Relaxed structures from a DFT study of these cases:
- (cyclopentadienyl)tris(dimethylamido)hafnium adsorbed on a full inhibitor layer of butanoic acid (bound by nPrCOOH + OH* → C4H7O2* + H2O; 5.0 per nm²) on amorphous HfO2 with 6.7 OH per nm²
- the reaction [C4H7O2]* + HfCp(NMe2)3 → NMe2* + [C4H7O2]Hf(C5H5)(NMe2)2* (HfCp(NMe2)3 = (cyclopentadienyl)tris(dimethylamido)hafnium) at a full inhibitor layer of butanoic acid (bound by nPrCOOH + OH* → C4H7O2* + H2O; 5.0 per nm²) on amorphous HfO2 with 6.7 OH per nm²
- the reaction O-H* + HfCp(NMe2)3 → O-Hf(C5H5)(NMe2)2* + HNMe2 (HfCp(NMe2)3 = (cyclopentadienyl)tris(dimethylamido)hafnium) at a full inhibitor layer of butanoic acid (bound by nPrCOOH + OH* → C4H7O2* + H2O; 5.0 per nm²) on amorphous HfO2 with 6.7 OH per nm²
- (cyclopentadienyl)tris(dimethylamido)hafnium adsorbed on a full inhibitor layer of butanoic acid (bound by nPrCOOH + OH* → C4H7O2* + H2O; 5.0 per nm²), less one molecule per cell, on amorphous HfO2 with 6.7 OH per nm²
- the reaction O-H* + HfCp(NMe2)3 → O-Hf(C5H5)(NMe2)2* + HNMe2 (HfCp(NMe2)3 = (cyclopentadienyl)tris(dimethylamido)hafnium) at a full inhibitor layer of butanoic acid (bound by nPrCOOH + OH* → C4H7O2* + H2O; 5.0 per nm²), less one molecule per cell, on amorphous HfO2 with 6.7 OH per nm²
- the reaction [C4H7O2]* + HfCp(NMe2)3 → NMe2* + [C4H7O2]Hf(C5H5)(NMe2)2* (HfCp(NMe2)3 = (cyclopentadienyl)tris(dimethylamido)hafnium) at a full inhibitor layer of butanoic acid (bound by nPrCOOH + OH* → C4H7O2* + H2O; 5.0 per nm²), less one molecule per cell, on amorphous HfO2 with 6.7 OH per nm²

They can include metastable forms and reference structures, such as a clean host or a free molecule. Learned potentials proposed many of the starting structures, and made any amorphous part.

A slab (C24H50Hf28O69), relaxed in r2SCAN+rVV10 with the first 49 atoms held:
171
Lattice="11.0452 0 0 -0.3012 10.8186 0 0 0 30" pbc="T T F"
H 3.936 6.808 6
O 4.147 7.473 6.655
H 0.503 1.544 7.021
H 2.618 3.776 7.005
O 1.034 0.885 7.479
O 1.971 3.436 7.627
H 6.892 8.544 7.691
O 1.544 9.102 7.87
O 9.528 8.735 8.066
Hf 3.057 7.979 8.209
H 4.377 10.627 8.22
O 2.018 6.307 8.3
O 4.565 9.685 8.312
O 6.901 8.257 8.61
Hf -0.088 9.996 8.559
O 10.165 4.413 8.75
Hf 2.333 1.742 8.914
O 4.261 1.958 8.916
Hf 1.026 4.792 8.981
H 6.879 6.044 8.958
O 9.872 0.572 9.287
O 6.962 5.309 9.578
O 7.571 2.533 9.751
Hf 8.725 8.243 9.782
O 1.72 0.124 9.932
Hf 5.617 9.168 10.042
O 1.548 3.061 10.13
Hf 8.717 4.309 10.109
O 3.958 7.954 10.117
Hf 5.618 2.347 10.356
O 9.403 6.454 10.389
O 10.53 9.066 10.431
O 5.564 0.263 10.567
Hf 8.797 1.012 10.78
O 7.66 9.826 10.836
O 0.983 5.385 10.872
O 5.046 4.194 10.951
O 6.887 7.56 10.973
O 9.74 2.813 11.216
Hf 6.206 5.764 11.69
O 1.466 8.172 11.661
Hf 0.733 10.249 11.7
Hf -0.152 6.857 11.828
Hf 0.517 3.438 11.92
O 7.726 4.499 11.956
O 4.279 2.079 12.061
O 6.846 1.814 12.203
Hf 3.387 7.977 12.179
O 5.192 9.052 12.168
O 10.002 0.184 12.213
O 1.031 1.509 12.369
O 4.171 6.123 12.379
O 10.273 5.027 12.561
O 2.815 10.174 12.567
Hf 5.193 0.314 12.691
O 9.373 8.114 12.737
Hf 4.041 3.949 12.797
Hf 7.344 8.695 12.781
O 2.08 4.062 13.248
O 6.772 6.847 13.477
Hf 7.503 3.144 13.562
O 5.789 4.298 13.617
O 6.642 10.431 13.612
O 0.419 9.927 13.681
O 0.395 6.861 13.868
Hf 10.741 1.052 13.963
O 8.831 1.696 14.205
O -0.079 3.127 14.185
O 2.929 8.147 14.275
Hf 10.267 5.128 14.531
O 4.297 0.305 14.607
Hf 10.076 8.615 14.679
Hf 2.203 10.063 14.687
O 8.33 4.69 14.773
O 6.481 1.91 14.891
O 7.921 8.7 14.873
O 3.813 3.064 14.965
O 1.53 1.203 15.149
Hf 1.811 3.238 15.165
H 5.86 4.664 15.163
Hf 7.923 0.167 15.312
O 9.613 10.52 15.329
Hf 7.484 6.621 15.391
O 9.524 6.809 15.506
Hf 1.713 6.922 15.482
O 0.85 5.011 15.723
H 5.147 8.133 15.665
O 3.398 5.916 15.789
O 0.794 8.697 15.773
Hf 4.887 1.684 15.94
O 6.132 5.035 16.061
O 5.672 7.592 16.271
O 5.762 10.597 16.534
O 2.77 9.989 16.805
O 8.185 1.593 16.927
H 9.869 3.441 17.085
Hf 4.707 5.943 17.161
O 2.036 3.225 17.319
O 7.599 9.838 17.421
O 6.187 2.398 17.533
C 7.46 2.407 17.549
O 7.895 6.763 17.531
C 6.38 10.042 17.536
C 3.03 0.036 17.719
O 3.714 1.104 17.679
O 1.43 6.956 17.651
H 0.155 9.942 17.701
H 0.531 0.861 17.856
O 3.908 4.194 18.033
H 7.71 4.408 18.031
C 9.661 3.479 18.16
C 2.804 3.598 18.238
H 9.92 5.621 18.309
C 8.153 3.465 18.352
C 0.352 10.746 18.413
O 3.473 7.067 18.535
H 10.097 2.564 18.57
H 0.339 4.703 18.554
C 7.305 6.755 18.642
C 2.203 7.063 18.628
H 4.568 9.725 18.606
C 10.317 4.708 18.759
O 6.144 6.279 18.811
C 5.637 9.75 18.802
C 1.813 10.632 18.884
H 5.914 8.756 19.152
H 9.387 10.761 19.18
H 1.994 9.632 19.281
H 7.869 3.344 19.405
H 6.037 0.968 19.499
H 8.143 8.428 19.553
C 10.407 10.7 19.566
H 2.336 0.54 19.667
H 1.61 2.613 19.686
C 2.419 3.345 19.668
H 10.161 4.753 19.843
H 9.062 6.977 19.786
C 8.039 7.364 19.805
H 0.812 7.947 19.947
C 5.977 10.79 19.877
C 1.584 7.172 20
H 4.08 2.063 20.113
H 1.996 4.283 20.051
H 10.493 9.77 20.137
H 7.058 10.771 20.056
H 1.021 6.245 20.162
H 10.862 0.71 20.266
H 4.338 3.737 20.546
C 3.593 2.937 20.553
H 3.134 8.33 20.927
H 4.142 10.596 21.016
C 2.561 7.421 21.135
H 6.351 7.493 21.123
H 3.296 6.611 21.164
C 7.396 7.174 21.167
C 5.223 10.534 21.174
H 7.369 6.107 21.41
H 5.443 9.541 21.574
H 5.79 0.451 21.935
H 2.416 1.818 21.994
C 3.138 2.639 21.974
H 8.149 9.016 22.024
C 8.144 7.945 22.246
H 9.186 7.62 22.311
H 2.656 3.511 22.424
C 1.848 7.546 22.474
H 1.125 8.366 22.459
H 3.978 2.356 22.61
H 1.3 6.631 22.716
H 7.69 7.809 23.229
H 2.551 7.737 23.285

A slab (C31H67Hf29N3O68), relaxed in r2SCAN+rVV10 with the first 49 atoms held:
198
Lattice="11.0452 0 0 -0.3012 10.8186 0 0 0 35" pbc="T T F"
H 3.936 6.808 6
O 4.147 7.473 6.655
H 0.503 1.544 7.021
H 2.618 3.776 7.005
O 1.034 0.885 7.479
O 1.971 3.436 7.627
H 6.892 8.544 7.691
O 1.544 9.102 7.869
O 9.528 8.735 8.066
Hf 3.057 7.979 8.209
H 4.377 10.627 8.22
O 2.018 6.307 8.3
O 4.565 9.685 8.311
O 6.901 8.257 8.61
Hf -0.088 9.996 8.559
O 10.165 4.413 8.75
Hf 2.333 1.742 8.914
O 4.261 1.958 8.916
Hf 1.026 4.792 8.981
H 6.879 6.044 8.958
O 9.872 0.572 9.287
O 6.962 5.309 9.578
O 7.571 2.533 9.751
Hf 8.725 8.243 9.782
O 1.72 0.124 9.932
Hf 5.617 9.168 10.042
O 1.548 3.061 10.13
Hf 8.717 4.309 10.109
O 3.958 7.954 10.117
Hf 5.618 2.347 10.356
O 9.403 6.454 10.389
O 10.53 9.066 10.431
O 5.564 0.263 10.567
Hf 8.797 1.012 10.78
O 7.66 9.826 10.836
O 0.983 5.385 10.872
O 5.046 4.194 10.951
O 6.887 7.56 10.973
O 9.74 2.813 11.216
Hf 6.206 5.764 11.69
O 1.466 8.172 11.661
Hf 0.733 10.249 11.7
Hf -0.152 6.857 11.828
Hf 0.517 3.438 11.92
O 7.726 4.499 11.956
O 4.279 2.079 12.061
O 6.846 1.814 12.203
Hf 3.387 7.977 12.179
O 5.192 9.052 12.168
O 10.008 0.2 12.228
O 1.032 1.514 12.375
O 4.175 6.128 12.37
O 10.274 5.021 12.576
O 2.793 10.177 12.577
Hf 5.22 0.319 12.685
Hf 4.034 3.948 12.798
O 9.375 8.124 12.751
Hf 7.355 8.698 12.781
O 2.068 4.093 13.226
O 6.788 6.843 13.454
Hf 7.502 3.148 13.562
O 5.789 4.294 13.604
O 6.676 10.444 13.607
O 0.419 9.914 13.702
O 0.363 6.865 13.867
Hf 10.78 1.072 13.989
O 8.856 1.725 14.227
O -0.042 3.15 14.239
O 2.942 8.116 14.248
O 4.343 0.192 14.603
Hf 10.224 5.137 14.555
Hf 10.071 8.599 14.707
Hf 2.198 10.073 14.682
O 8.291 4.686 14.796
O 6.47 1.885 14.873
O 3.826 2.935 14.875
O 7.906 8.713 14.889
O 1.591 1.219 15.136
H 5.807 4.687 15.096
Hf 1.857 3.361 15.173
Hf 7.941 0.202 15.312
O 9.626 10.528 15.342
Hf 7.422 6.629 15.384
Hf 1.779 6.87 15.389
O 3.259 5.415 15.464
O 9.464 6.813 15.525
H 5.218 8.423 15.747
O 0.75 5.073 15.819
O 0.801 8.602 15.82
Hf 4.865 1.62 15.904
O 6.014 5.094 16
O 5.546 7.581 16.081
O 5.787 10.577 16.551
O 2.797 9.993 16.822
Hf 4.447 5.987 16.905
O 8.136 1.685 16.963
O 2.86 7.32 17.21
O 2.062 3.255 17.309
H 2.798 8.288 17.325
O 7.647 9.869 17.435
O 6.09 2.434 17.491
O 7.7 6.67 17.541
H 0.177 10.119 17.535
C 7.359 2.452 17.588
C 6.428 10.053 17.557
C 3.028 0.046 17.746
O 3.695 1.114 17.703
H 0.558 1.001 17.937
H 8.377 4.256 17.93
O 3.644 4.532 18.224
C 2.67 3.72 18.304
C 0.346 10.813 18.359
C 7.973 3.44 18.544
O 5.787 6.304 18.64
C 7.017 6.61 18.595
H 4.623 9.709 18.635
H 9.85 2.424 18.726
C 5.694 9.76 18.827
C 1.784 10.609 18.876
H 9.354 10.689 19.032
H 7.175 3.862 19.161
H 6.006 8.784 19.198
H 1.894 9.576 19.22
C 9.081 2.824 19.391
C 10.358 10.596 19.449
H 6.008 0.988 19.503
H 1.523 2.479 19.578
H 0.75 7.698 19.568
H 2.31 0.458 19.708
C 2.239 3.296 19.678
H 10.174 4.639 19.837
H 8.705 6.407 19.827
H 3.22 7.918 19.791
H 8.035 8.004 19.779
C 6.305 0.008 19.884
H 8.677 1.969 19.941
C 7.753 6.945 19.866
H 10.453 9.598 19.884
H 7.389 0.035 20.037
H 4.063 2.224 20.059
H 1.699 4.145 20.115
H 10.77 0.505 20.259
H 0.839 6.087 20.274
C 9.695 3.813 20.369
H 3.321 6.315 20.509
C 0.767 7.158 20.528
C 3.408 2.921 20.59
C 3.136 7.378 20.746
H 4.006 3.816 20.785
H 10.453 3.327 20.988
H 8.94 4.235 21.039
H -0.201 7.321 21.015
H 4.21 10.509 21.073
H 6.758 5.614 21.225
C 7.024 6.675 21.169
H 6.075 7.219 21.18
C 5.297 10.538 21.198
N 1.852 7.592 21.38
H 3.942 7.729 21.394
H 5.603 9.57 21.602
H 2.42 1.344 21.712
H 5.83 0.483 21.943
C 2.921 2.299 21.892
H 0.788 10.026 22.067
H 8.118 8.143 22.331
H 2.206 2.946 22.406
H 8.834 6.537 22.355
C 7.882 7.075 22.361
H 10.094 10.151 22.362
H 0.563 4.897 22.483
H 3.749 2.107 22.577
C 0.032 10.112 22.854
H 3.124 4.945 23.302
H 7.385 6.87 23.312
H 0.481 0.258 23.366
C 0.923 5.292 23.423
Hf 1.647 7.695 23.423
H 5.427 8.624 23.592
H 4.653 7.043 23.724
N 0.114 8.993 23.779
C 2.275 5.321 23.856
H 4.132 10.642 23.911
N 3.351 8.681 23.976
C 4.648 8.06 24.126
H 9.119 9.116 24.315
H 2.412 10.53 24.323
C 0.136 5.903 24.423
H 10.113 6.058 24.38
C 3.383 10.049 24.454
C 10.119 9.099 24.776
C 2.313 5.939 25.127
H 4.962 8.006 25.182
H 10.216 10.028 25.357
C 0.995 6.307 25.474
H 10.153 8.264 25.474
H 3.642 10.101 25.524
H 3.198 6.121 25.717
H 0.702 6.811 26.382

A slab (C31H67Hf29N3O68), relaxed in r2SCAN+rVV10 with the first 49 atoms held:
198
Lattice="11.0452 0 0 -0.3012 10.8186 0 0 0 35" pbc="T T F"
H 3.936 6.808 6
O 4.147 7.473 6.655
H 0.503 1.544 7.021
H 2.618 3.776 7.005
O 1.034 0.885 7.479
O 1.971 3.436 7.627
H 6.892 8.544 7.691
O 1.544 9.102 7.869
O 9.528 8.735 8.066
Hf 3.057 7.979 8.209
H 4.377 10.627 8.22
O 2.018 6.307 8.3
O 4.565 9.685 8.311
O 6.901 8.257 8.61
Hf -0.088 9.996 8.559
O 10.165 4.413 8.75
Hf 2.333 1.742 8.914
O 4.261 1.958 8.916
Hf 1.026 4.792 8.981
H 6.879 6.044 8.958
O 9.872 0.572 9.287
O 6.962 5.309 9.578
O 7.571 2.533 9.751
Hf 8.725 8.243 9.782
O 1.72 0.124 9.932
Hf 5.617 9.168 10.042
O 1.548 3.061 10.13
Hf 8.717 4.309 10.109
O 3.958 7.954 10.117
Hf 5.618 2.347 10.356
O 9.403 6.454 10.389
O 10.53 9.066 10.431
O 5.564 0.263 10.567
Hf 8.797 1.012 10.78
O 7.66 9.826 10.836
O 0.983 5.385 10.872
O 5.046 4.194 10.951
O 6.887 7.56 10.973
O 9.74 2.813 11.216
Hf 6.206 5.764 11.69
O 1.466 8.172 11.661
Hf 0.733 10.249 11.7
Hf -0.152 6.857 11.828
Hf 0.517 3.438 11.92
O 7.726 4.499 11.956
O 4.279 2.079 12.061
O 6.846 1.814 12.203
Hf 3.387 7.977 12.179
O 5.192 9.052 12.168
O 10.003 0.198 12.231
O 1.03 1.511 12.373
O 4.175 6.129 12.368
O 10.274 5.022 12.573
O 2.793 10.177 12.579
Hf 5.215 0.318 12.688
Hf 4.033 3.949 12.796
O 9.375 8.123 12.753
Hf 7.355 8.699 12.785
O 2.067 4.093 13.217
O 6.785 6.845 13.453
Hf 7.502 3.147 13.562
O 5.79 4.294 13.599
O 6.673 10.444 13.618
O 0.417 9.914 13.702
O 0.367 6.863 13.864
Hf 10.774 1.068 13.987
O 8.854 1.727 14.24
O -0.045 3.148 14.225
O 2.944 8.12 14.251
O 4.338 0.189 14.612
Hf 10.23 5.137 14.553
Hf 10.07 8.6 14.708
Hf 2.193 10.069 14.689
O 8.295 4.69 14.782
O 6.472 1.889 14.88
O 3.824 2.935 14.862
O 7.909 8.709 14.894
O 1.584 1.218 15.132
H 5.808 4.683 15.076
Hf 1.853 3.347 15.156
Hf 7.938 0.21 15.323
O 9.622 10.53 15.347
O 3.273 5.433 15.44
Hf 7.432 6.619 15.38
Hf 1.781 6.868 15.387
O 9.472 6.81 15.524
H 5.229 8.408 15.725
O 0.762 5.066 15.81
O 0.801 8.6 15.819
Hf 4.862 1.626 15.904
O 6.017 5.084 15.985
O 5.564 7.583 16.093
O 5.786 10.581 16.555
O 2.748 10.002 16.846
Hf 4.46 5.982 16.887
O 8.143 1.699 17.01
O 2.854 7.3 17.22
O 2.046 3.232 17.286
H 2.769 8.261 17.363
O 6.067 2.391 17.507
O 7.711 6.603 17.528
O 7.635 9.872 17.46
C 6.41 10.033 17.559
H 0.071 10.19 17.594
C 2.985 0.078 17.747
O 3.677 1.128 17.694
C 7.328 2.368 17.691
H 0.531 1.087 17.899
O 3.693 4.464 18.141
C 2.664 3.728 18.257
C 0.588 0.103 18.375
H 9.532 4.309 18.442
H 4.599 9.468 18.511
O 5.799 6.278 18.642
C 7.034 6.562 18.585
H 9.861 2.599 18.652
C 5.636 9.669 18.787
C 7.794 3.123 18.909
C 1.726 10.695 18.879
C 9.276 3.432 19.048
H 7.171 4.017 18.996
H 9.607 0.153 19.102
H 6.051 8.752 19.202
H 1.818 9.668 19.248
H 5.6 0.881 19.44
C 10.613 0 19.498
H 1.412 2.682 19.615
C 2.142 3.492 19.64
H 2.272 0.563 19.691
H 7.478 2.483 19.745
H 8.089 7.952 19.734
H 8.742 6.349 19.787
C 7.796 6.898 19.841
H 1.582 4.409 19.874
C 5.703 10.772 19.852
H 0.718 7.828 19.965
H 3.169 7.825 19.958
H 10.339 9.831 19.967
H 7.057 0.135 20.097
H 10.799 0.743 20.28
H 3.002 6.105 20.284
C 9.619 3.667 20.517
H 4.031 3.98 20.535
H 3.627 2.276 20.609
H 0.498 6.196 20.596
C 3.208 3.283 20.71
H 10.651 3.988 20.658
C 3.082 7.087 20.77
C 0.702 7.239 20.894
H 3.881 10.186 20.882
H 8.971 4.429 20.959
H 9.474 2.749 21.095
C 4.935 10.373 21.104
H 6.791 5.606 21.233
C 7.098 6.655 21.165
H 6.174 7.24 21.212
H 4.008 7.106 21.343
H -0.149 7.585 21.487
H 5.337 9.457 21.544
N 1.944 7.368 21.628
H 1.28 10.045 21.668
H 5.281 0.337 21.865
C 2.628 3.494 22.102
H 2.316 4.537 22.226
H 2.466 0.611 22.332
H 1.751 2.863 22.272
H 8.954 6.452 22.254
C 8.022 7.019 22.318
H 8.28 8.082 22.283
C 1.437 10.638 22.568
H 0.788 0.32 22.819
H 3.358 3.262 22.881
H -0.104 5.468 23.155
H 7.578 6.814 23.293
H 5.494 6.078 23.481
Hf 2.086 7.773 23.626
N 1.903 9.8 23.649
H 5.907 8.507 23.701
H 3.931 5.43 23.958
C 0.25 6.024 24.011
N 4.065 7.529 24.044
H 9.974 7.82 24.049
C 4.657 6.214 24.181
H 4.585 9.552 24.235
C 5.028 8.563 24.359
C 10.789 7.257 24.48
H 3.107 0.556 24.728
H 1.909 4.743 24.761
C 1.322 5.645 24.854
C 2.072 10.565 24.866
H 1.432 0.214 25.197
H 5.047 6.038 25.196
H 5.398 8.472 25.393
C 0.505 7.641 25.611
H 2.439 9.935 25.682
C 1.477 6.643 25.844
H 0.361 8.54 26.19
H 2.217 6.645 26.631

A slab (C31H67Hf29N3O68), relaxed in r2SCAN+rVV10 with the first 49 atoms held:
198
Lattice="11.0452 0 0 -0.3012 10.8186 0 0 0 35" pbc="T T F"
H 3.936 6.808 6
O 4.147 7.473 6.655
H 0.503 1.544 7.021
H 2.618 3.776 7.005
O 1.034 0.885 7.479
O 1.971 3.436 7.627
H 6.892 8.544 7.691
O 1.544 9.102 7.869
O 9.528 8.735 8.066
Hf 3.057 7.979 8.209
H 4.377 10.627 8.22
O 2.018 6.307 8.3
O 4.565 9.685 8.311
O 6.901 8.257 8.61
Hf -0.088 9.996 8.559
O 10.165 4.413 8.75
Hf 2.333 1.742 8.914
O 4.261 1.958 8.916
Hf 1.026 4.792 8.981
H 6.879 6.044 8.958
O 9.872 0.572 9.287
O 6.962 5.309 9.578
O 7.571 2.533 9.751
Hf 8.725 8.243 9.782
O 1.72 0.124 9.932
Hf 5.617 9.168 10.042
O 1.548 3.061 10.13
Hf 8.717 4.309 10.109
O 3.958 7.954 10.117
Hf 5.618 2.347 10.356
O 9.403 6.454 10.389
O 10.53 9.066 10.431
O 5.564 0.263 10.567
Hf 8.797 1.012 10.78
O 7.66 9.826 10.836
O 0.983 5.385 10.872
O 5.046 4.194 10.951
O 6.887 7.56 10.973
O 9.74 2.813 11.216
Hf 6.206 5.764 11.69
O 1.466 8.172 11.661
Hf 0.733 10.249 11.7
Hf -0.152 6.857 11.828
Hf 0.517 3.438 11.92
O 7.726 4.499 11.956
O 4.279 2.079 12.061
O 6.846 1.814 12.203
Hf 3.387 7.977 12.179
O 5.192 9.052 12.168
O 10.011 0.196 12.225
O 1.032 1.514 12.373
O 4.179 6.128 12.371
O 10.275 5.021 12.578
O 2.798 10.182 12.581
Hf 5.213 0.316 12.688
Hf 4.036 3.947 12.8
O 9.375 8.126 12.753
Hf 7.356 8.701 12.777
O 2.069 4.086 13.218
O 6.8 6.844 13.453
Hf 7.507 3.143 13.559
O 5.793 4.292 13.607
O 6.672 10.442 13.605
O 0.422 9.913 13.701
O 0.357 6.867 13.866
Hf 10.781 1.071 13.987
O 8.857 1.718 14.217
O -0.043 3.151 14.24
O 2.937 8.119 14.244
O 4.346 0.188 14.618
Hf 10.222 5.137 14.558
Hf 10.073 8.601 14.708
Hf 2.195 10.08 14.691
O 8.292 4.685 14.799
O 6.478 1.882 14.876
O 3.831 2.927 14.883
O 7.908 8.72 14.892
O 1.591 1.217 15.131
H 5.829 4.699 15.065
Hf 1.859 3.361 15.168
Hf 7.947 0.191 15.312
O 9.632 10.528 15.341
O 3.247 5.408 15.423
Hf 7.423 6.647 15.385
Hf 1.774 6.872 15.379
O 9.463 6.816 15.534
O 0.749 5.075 15.82
H 5.224 8.443 15.751
O 0.802 8.604 15.821
Hf 4.878 1.619 15.916
O 6.025 5.106 15.979
O 5.536 7.58 16.044
O 5.798 10.565 16.562
O 2.767 10.003 16.848
O 8.171 1.662 16.941
Hf 4.439 5.98 16.862
O 2.875 7.323 17.187
O 2.04 3.238 17.299
H 2.808 8.289 17.314
O 7.669 9.882 17.448
O 6.136 2.425 17.484
C 7.411 2.482 17.513
H 8.019 4.432 17.461
O 7.689 6.741 17.572
C 6.449 10.055 17.571
O 3.701 1.12 17.715
C 3.039 0.05 17.778
H 0.26 9.852 17.759
H 10.072 3.029 17.953
H 0.408 0.719 18.204
C 8.03 3.647 18.222
O 3.652 4.501 18.172
C 2.664 3.709 18.281
O 5.744 6.308 18.582
C 6.971 6.625 18.597
H 4.656 9.609 18.628
C 0.394 10.552 18.587
C 9.442 3.441 18.747
C 5.716 9.753 18.84
H 7.347 3.972 19.01
H 9.867 4.421 18.994
C 1.883 10.571 18.974
H 1.182 5.928 19.133
H 1.146 7.67 19.228
H 6.1 8.82 19.248
H 2.16 9.576 19.342
H 9.51 10.116 19.437
H 5.876 0.998 19.457
H 1.505 2.506 19.569
H 9.113 1.526 19.683
C 2.23 3.316 19.662
H 2.386 0.474 19.766
C 0.937 6.761 19.807
C 10.553 10.159 19.76
C 6.218 0.048 19.875
C 7.632 6.881 19.931
H 8.066 7.886 19.864
C 9.455 2.524 19.961
H 8.492 6.203 19.985
H -0.135 6.738 20.002
H 7.29 0.153 20.068
H 3.95 2.115 20.135
H 1.706 4.175 20.101
H 3.506 6.054 20.139
H -0.216 9.176 20.149
H 3.356 7.812 20.264
H 10.453 2.423 20.392
H 10.931 0.054 20.585
C 3.384 2.935 20.585
H 6.021 4.74 20.59
H 8.791 2.901 20.745
H 4.068 3.78 20.664
C 3.121 6.862 20.774
H 5.783 7.235 20.949
N 1.696 6.731 21.039
H 4.101 10.477 20.995
C 6.722 6.711 21.141
H 10.247 4.917 21.218
C 5.177 10.564 21.169
C 6.442 5.249 21.458
H 5.515 9.623 21.613
H 7.363 4.736 21.75
H 3.694 6.842 21.707
H 1.765 9.463 21.711
H 5.63 0.539 21.904
H 2.153 1.722 21.903
H 9.486 7.399 21.943
C 2.865 2.551 21.961
H 7.18 7.192 22.009
C 10.236 5.316 22.221
H 5.729 5.146 22.279
H 2.358 3.4 22.427
H 3.676 2.245 22.626
C 9.83 6.616 22.603
C 1.707 9.729 22.768
H 0.848 10.409 22.897
Hf 1.231 6.611 23.026
H 2.609 10.304 23.03
H 0.01 3.627 23.406
C 10.675 4.637 23.377
N 1.589 8.542 23.58
H 3.952 7.385 23.895
C 10.004 6.735 24.004
H 4.815 5.851 24.128
N 2.697 5.705 24.169
C 3.931 6.432 24.428
C 10.533 5.514 24.482
H 9.789 7.612 24.597
H 3.566 3.852 24.702
H 1.804 3.896 24.787
C 2.703 4.487 24.952
C 1.56 8.874 24.989
H 0.709 9.526 25.244
H 2.476 9.404 25.294
H 10.796 5.293 25.506
H 4.044 6.651 25.502
H 1.487 7.971 25.603
H 2.774 4.705 26.03

A slab (C20H44Hf28O68), relaxed in r2SCAN+rVV10 with the first 49 atoms held:
160
Lattice="11.0452 0 0 -0.3012 10.8186 0 0 0 30" pbc="T T F"
H 3.936 6.808 6
O 4.147 7.473 6.655
H 0.503 1.544 7.021
H 2.618 3.776 7.005
O 1.034 0.885 7.479
O 1.971 3.436 7.627
H 6.892 8.544 7.691
O 1.544 9.102 7.87
O 9.528 8.735 8.066
Hf 3.057 7.979 8.209
H 4.377 10.627 8.22
O 2.018 6.307 8.3
O 4.565 9.685 8.312
O 6.901 8.257 8.61
Hf -0.088 9.996 8.559
O 10.165 4.413 8.75
Hf 2.333 1.742 8.914
O 4.261 1.958 8.916
Hf 1.026 4.792 8.981
H 6.879 6.044 8.958
O 9.872 0.572 9.287
O 6.962 5.309 9.578
O 7.571 2.533 9.751
Hf 8.725 8.243 9.782
O 1.72 0.124 9.932
Hf 5.617 9.168 10.042
O 1.548 3.061 10.13
Hf 8.717 4.309 10.109
O 3.958 7.954 10.117
Hf 5.618 2.347 10.356
O 9.403 6.454 10.389
O 10.53 9.066 10.431
O 5.564 0.263 10.567
Hf 8.797 1.012 10.78
O 7.66 9.826 10.836
O 0.983 5.385 10.872
O 5.046 4.194 10.951
O 6.887 7.56 10.973
O 9.74 2.813 11.216
Hf 6.206 5.764 11.69
O 1.466 8.172 11.661
Hf 0.733 10.249 11.7
Hf -0.152 6.857 11.828
Hf 0.517 3.438 11.92
O 7.726 4.499 11.956
O 4.279 2.079 12.061
O 6.846 1.814 12.203
Hf 3.387 7.977 12.179
O 5.192 9.052 12.168
O 10.01 0.197 12.225
O 1.032 1.514 12.373
O 4.179 6.129 12.371
O 10.274 5.023 12.577
O 2.796 10.18 12.58
Hf 5.217 0.318 12.687
Hf 4.037 3.947 12.8
O 9.374 8.125 12.753
Hf 7.355 8.699 12.778
O 2.071 4.088 13.219
O 6.796 6.844 13.456
Hf 7.503 3.145 13.562
O 5.792 4.294 13.609
O 6.674 10.442 13.604
O 0.421 9.913 13.7
O 0.358 6.867 13.868
Hf 10.779 1.07 13.985
O 8.855 1.718 14.218
O -0.044 3.15 14.234
O 2.939 8.117 14.245
O 4.348 0.19 14.612
Hf 10.221 5.138 14.558
Hf 10.073 8.6 14.707
Hf 2.198 10.078 14.685
O 8.29 4.684 14.803
O 6.472 1.882 14.875
O 3.831 2.929 14.881
O 7.906 8.719 14.894
O 1.59 1.217 15.129
H 5.819 4.697 15.088
Hf 1.857 3.354 15.163
Hf 7.945 0.192 15.31
O 9.631 10.527 15.34
O 3.256 5.417 15.442
Hf 7.421 6.645 15.389
Hf 1.777 6.871 15.384
O 9.462 6.816 15.532
O 0.752 5.071 15.814
H 5.223 8.446 15.764
O 0.806 8.607 15.817
Hf 4.873 1.617 15.916
O 6.019 5.108 15.996
O 5.535 7.586 16.063
O 5.798 10.57 16.568
O 2.795 10.009 16.828
O 8.165 1.664 16.935
Hf 4.439 5.991 16.887
O 2.857 7.323 17.208
O 2.056 3.24 17.288
H 2.794 8.291 17.318
O 6.131 2.431 17.483
C 7.406 2.472 17.527
O 7.669 9.887 17.45
H 8.034 4.424 17.594
O 7.686 6.722 17.57
H 0.311 9.943 17.617
C 6.449 10.058 17.575
O 3.701 1.118 17.733
C 3.055 0.038 17.776
H 10.084 3.028 17.975
O 3.621 4.535 18.204
H 0.386 0.71 18.329
C 8.034 3.59 18.302
C 2.637 3.738 18.283
C 0.409 10.506 18.547
O 5.755 6.306 18.616
C 6.986 6.609 18.609
H 4.671 9.541 18.624
C 9.444 3.331 18.81
C 5.719 9.75 18.844
C 1.893 10.518 18.956
H 7.355 3.87 19.109
H 9.854 4.275 19.185
H 6.152 8.851 19.28
H 2.168 9.51 19.289
H 9.533 9.878 19.29
H 5.734 0.994 19.416
H 9.163 1.304 19.495
H 1.492 2.497 19.546
C 10.575 9.875 19.616
C 2.144 3.365 19.65
H 2.386 0.396 19.774
H 8.094 7.88 19.847
H -0.177 8.835 19.786
C 6.146 0.082 19.852
C 9.469 2.269 19.9
H 8.569 6.215 19.937
C 7.687 6.865 19.922
H 7.208 0.267 20.036
H 1.514 4.196 19.995
H 3.946 2.364 20.243
H 10.465 2.145 20.33
H 10.641 10.406 20.57
H 8.785 2.529 20.714
C 3.263 3.114 20.656
H 6.025 4.735 20.681
H 3.845 4.029 20.776
H 4.074 10.398 21
H 5.895 7.21 21.053
C 6.843 6.678 21.175
C 5.14 10.575 21.161
C 6.567 5.215 21.497
H 5.558 9.678 21.625
H 7.501 4.668 21.653
H 5.537 0.579 21.873
H 2.143 1.724 21.894
C 2.716 2.65 21.998
H 7.362 7.147 22.016
H 2.052 3.4 22.433
H 5.967 5.115 22.404
H 3.52 2.462 22.711
